Relaxed structures from a DFT study of a vacancy of Se next to interstitial H in ZnSe (F-43m)

They can include metastable forms, forms that only their symmetry keeps from distorting, and reference structures, such as a clean host or a free molecule. Many lattices were held, and may come from another functional. Learned potentials proposed many of the starting structures, and made any amorphous part.

A supercell with the defect (1 H, 31 Se and 32 Zn atoms, charge +1), relaxed in HSE06:
64
Lattice="0 11.333 0 -11.333 0 0 0 0 11.333" pbc="T T T"
Zn -8.47 8.533 0.018
Zn -5.702 11.299 0.015
Zn -11.321 0.023 0.053
Zn -8.526 2.814 0.054
Zn -5.645 5.681 0.054
Zn -2.853 8.475 0.054
Se -7.084 4.25 1.416
Se -1.418 9.917 1.417
Se -4.273 1.395 1.453
Se -10.062 1.56 1.483
Se -4.107 6.939 1.483
Se -9.898 7.104 1.452
Se -7.085 9.919 1.467
H -1.416 4.252 2.226
Zn -8.568 0.065 2.817
Zn -5.604 8.434 2.814
Zn -5.692 2.853 2.857
Zn -0.239 3.068 2.873
Zn -2.6 5.429 2.874
Zn -8.479 5.644 2.854
Zn -0.024 8.523 2.855
Zn -2.815 11.31 2.856
Se -7.099 1.417 4.243
Se -1.444 1.443 4.247
Se -4.226 4.225 4.247
Se -9.943 4.277 4.248
Se -7.071 7.085 4.239
Se -1.391 7.058 4.248
Se -9.916 9.93 4.241
Se -4.252 9.903 4.241
Zn -11.326 0.027 5.644
Zn -8.528 2.828 5.647
Zn -5.642 5.676 5.644
Zn -2.842 8.474 5.645
Zn -2.881 2.788 5.7
Zn -11.291 5.711 5.702
Zn -8.483 8.517 5.657
Zn -5.687 11.314 5.657
Se -7.082 4.254 7.04
Se -1.418 4.253 7.043
Se -1.416 9.92 7.04
Se -9.918 1.42 7.086
Se -4.283 1.385 7.115
Se -9.884 7.117 7.114
Se -4.249 7.084 7.086
Se -7.084 9.918 7.101
Zn -0.022 2.856 8.45
Zn -2.814 5.647 8.45
Zn -8.505 0.002 8.514
Zn -5.724 2.827 8.483
Zn -8.441 5.677 8.483
Zn -5.666 8.498 8.513
Zn -11.326 8.559 8.481
Zn -2.842 11.278 8.484
Se -7.104 1.422 9.95
Se -1.391 1.399 9.886
Se -9.89 4.226 9.883
Se -4.27 4.278 9.886
Se -1.442 7.111 9.883
Se -7.061 7.084 9.953
Se -9.921 9.939 9.951
Se -4.246 9.897 9.95
Zn -3.15 2.519 11.025
Zn -11.009 5.993 11.008

A supercell with the defect (1 H, 31 Se and 32 Zn atoms, charge +1), relaxed in PBEsol:
64
Lattice="0 11.333 0 -11.333 0 0 0 0 11.333" pbc="T T T"
Zn -8.468 8.536 0.009
Zn -5.706 11.295 0.005
Zn -11.322 0.024 0.056
Zn -8.527 2.813 0.055
Zn -5.646 5.682 0.055
Zn -2.856 8.473 0.056
Se -7.083 4.25 1.415
Se -9.886 7.115 1.449
Se -1.418 9.917 1.415
Se -4.284 1.384 1.451
Se -10.06 1.559 1.485
Se -4.111 6.942 1.487
Se -7.086 9.919 1.461
H -1.417 4.252 2.291
Zn -8.566 0.063 2.817
Zn -5.609 8.438 2.816
Zn -5.694 2.85 2.854
Zn -0.235 3.064 2.896
Zn -2.605 5.433 2.896
Zn -8.478 5.643 2.852
Zn -0.024 8.522 2.852
Zn -2.818 11.307 2.854
Se -7.098 1.416 4.242
Se -7.071 7.087 4.238
Se -9.916 9.931 4.238
Se -4.253 9.903 4.241
Se -1.447 1.433 4.254
Se -4.236 4.221 4.254
Se -9.934 4.281 4.257
Se -1.387 7.067 4.257
Zn -11.325 0.022 5.647
Zn -5.646 5.677 5.647
Zn -2.842 8.478 5.649
Zn -8.523 2.828 5.651
Zn -2.881 2.787 5.699
Zn -11.289 5.712 5.704
Zn -8.485 8.517 5.655
Zn -5.687 11.314 5.658
Se -7.081 4.255 7.043
Se -1.416 4.253 7.04
Se -1.415 9.92 7.042
Se -9.917 1.42 7.084
Se -4.283 1.385 7.113
Se -9.882 7.12 7.112
Se -4.248 7.084 7.084
Se -7.084 9.918 7.097
Zn -0.023 2.856 8.449
Zn -2.812 5.644 8.449
Zn -8.505 0.001 8.509
Zn -5.725 2.823 8.483
Zn -8.442 5.682 8.482
Zn -5.666 8.498 8.508
Zn -11.323 8.558 8.481
Zn -2.845 11.276 8.483
Se -7.108 1.422 9.944
Se -1.391 1.392 9.879
Se -9.881 4.227 9.874
Se -4.278 4.278 9.879
Se -7.057 7.087 9.947
Se -1.442 7.119 9.875
Se -9.92 9.944 9.947
Se -4.246 9.893 9.945
Zn -3.178 2.492 11
Zn -10.977 6.024 10.976

A supercell with the defect (1 H, 31 Se and 32 Zn atoms, charge +1), relaxed in RPBE:
64
Lattice="0 11.333 0 -11.333 0 0 0 0 11.333" pbc="T T T"
Zn -8.481 8.523 0.025
Zn -5.696 11.305 0.024
Zn -11.316 0.019 0.058
Zn -8.523 2.807 0.057
Zn -5.649 5.687 0.059
Zn -2.861 8.477 0.058
Se -7.084 4.249 1.416
Se -1.419 9.917 1.416
Se -4.269 1.4 1.471
Se -10.067 1.566 1.484
Se -4.105 6.937 1.486
Se -9.904 7.097 1.467
Se -7.089 9.918 1.468
H -1.42 4.249 2.126
Zn -8.572 0.068 2.816
Zn -0.264 3.091 2.817
Zn -2.578 5.405 2.816
Zn -5.605 8.434 2.814
Zn -5.693 2.859 2.867
Zn -8.481 5.634 2.862
Zn -0.034 8.52 2.863
Zn -2.809 11.308 2.866
Se -7.1 1.416 4.247
Se -1.43 1.456 4.234
Se -4.211 4.237 4.234
Se -9.959 4.265 4.236
Se -1.403 7.042 4.236
Se -7.07 7.084 4.239
Se -9.916 9.93 4.24
Se -4.253 9.903 4.245
Zn -11.321 0.035 5.644
Zn -8.535 2.829 5.647
Zn -5.631 5.681 5.642
Zn -2.842 8.467 5.645
Zn -2.883 2.784 5.691
Zn -11.288 5.712 5.698
Zn -8.486 8.514 5.658
Zn -5.685 11.316 5.664
Se -7.078 4.256 7.036
Se -1.418 4.252 7.034
Se -1.414 9.921 7.036
Se -9.915 1.422 7.096
Se -4.279 1.389 7.118
Se -9.885 7.116 7.116
Se -4.247 7.088 7.096
Se -7.085 9.917 7.101
Zn -5.718 2.834 8.492
Zn -0.029 2.86 8.451
Zn -2.81 5.641 8.451
Zn -8.446 5.671 8.49
Zn -5.67 8.502 8.52
Zn -11.332 8.552 8.488
Zn -8.502 11.331 8.52
Zn -2.834 11.283 8.493
Se -1.382 1.404 9.896
Se -9.892 4.217 9.888
Se -4.264 4.287 9.896
Se -1.451 7.108 9.889
Se -7.099 1.422 9.952
Se -7.064 7.084 9.955
Se -9.921 9.936 9.953
Se -4.245 9.902 9.953
Zn -11.026 5.974 11.027
Zn -3.129 2.539 11.054

A supercell with the defect (1 H, 31 Se and 32 Zn atoms, charge +1), relaxed in r2SCAN:
64
Lattice="0 11.333 0 -11.333 0 0 0 0 11.333" pbc="T T T"
Zn -8.466 8.536 0.007
Zn -5.707 11.295 0.006
Zn -11.321 0.02 0.055
Zn -8.525 2.812 0.054
Zn -5.649 5.68 0.055
Zn -2.858 8.477 0.054
Se -4.276 1.394 1.446
Se -7.085 4.25 1.416
Se -9.894 7.109 1.445
Se -1.42 9.918 1.415
Se -10.057 1.556 1.482
Se -4.113 6.944 1.482
Se -7.084 9.917 1.463
H -1.415 4.253 2.257
Zn -8.565 0.06 2.825
Zn -5.608 8.437 2.825
Zn -5.691 2.85 2.852
Zn -0.239 3.069 2.878
Zn -2.6 5.429 2.879
Zn -8.483 5.645 2.85
Zn -0.026 8.52 2.85
Zn -2.82 11.312 2.852
Se -7.094 1.418 4.244
Se -1.442 1.438 4.248
Se -4.231 4.226 4.248
Se -7.075 7.084 4.242
Se -9.918 9.926 4.242
Se -4.25 9.908 4.244
Se -9.938 4.277 4.251
Se -1.391 7.063 4.251
Zn -11.328 0.021 5.648
Zn -5.648 5.673 5.648
Zn -8.522 2.83 5.65
Zn -2.877 2.791 5.694
Zn -11.293 5.708 5.701
Zn -8.491 8.511 5.66
Zn -2.838 8.481 5.65
Zn -5.68 11.322 5.662
Se -7.082 4.253 7.049
Se -1.417 4.252 7.046
Se -1.415 9.92 7.049
Se -9.916 1.421 7.083
Se -4.276 1.392 7.114
Se -9.887 7.114 7.115
Se -4.248 7.085 7.082
Se -7.083 9.918 7.091
Zn -0.02 2.852 8.449
Zn -2.817 5.649 8.449
Zn -8.502 0 8.504
Zn -5.719 2.827 8.488
Zn -8.448 5.675 8.488
Zn -5.668 8.499 8.504
Zn -11.325 8.553 8.488
Zn -2.841 11.282 8.488
Se -7.105 1.422 9.943
Se -1.389 1.4 9.887
Se -9.891 4.226 9.885
Se -4.269 4.279 9.888
Se -7.058 7.084 9.945
Se -1.443 7.111 9.885
Se -9.917 9.944 9.945
Se -4.247 9.896 9.943
Zn -3.16 2.508 11.011
Zn -10.999 6.003 10.998
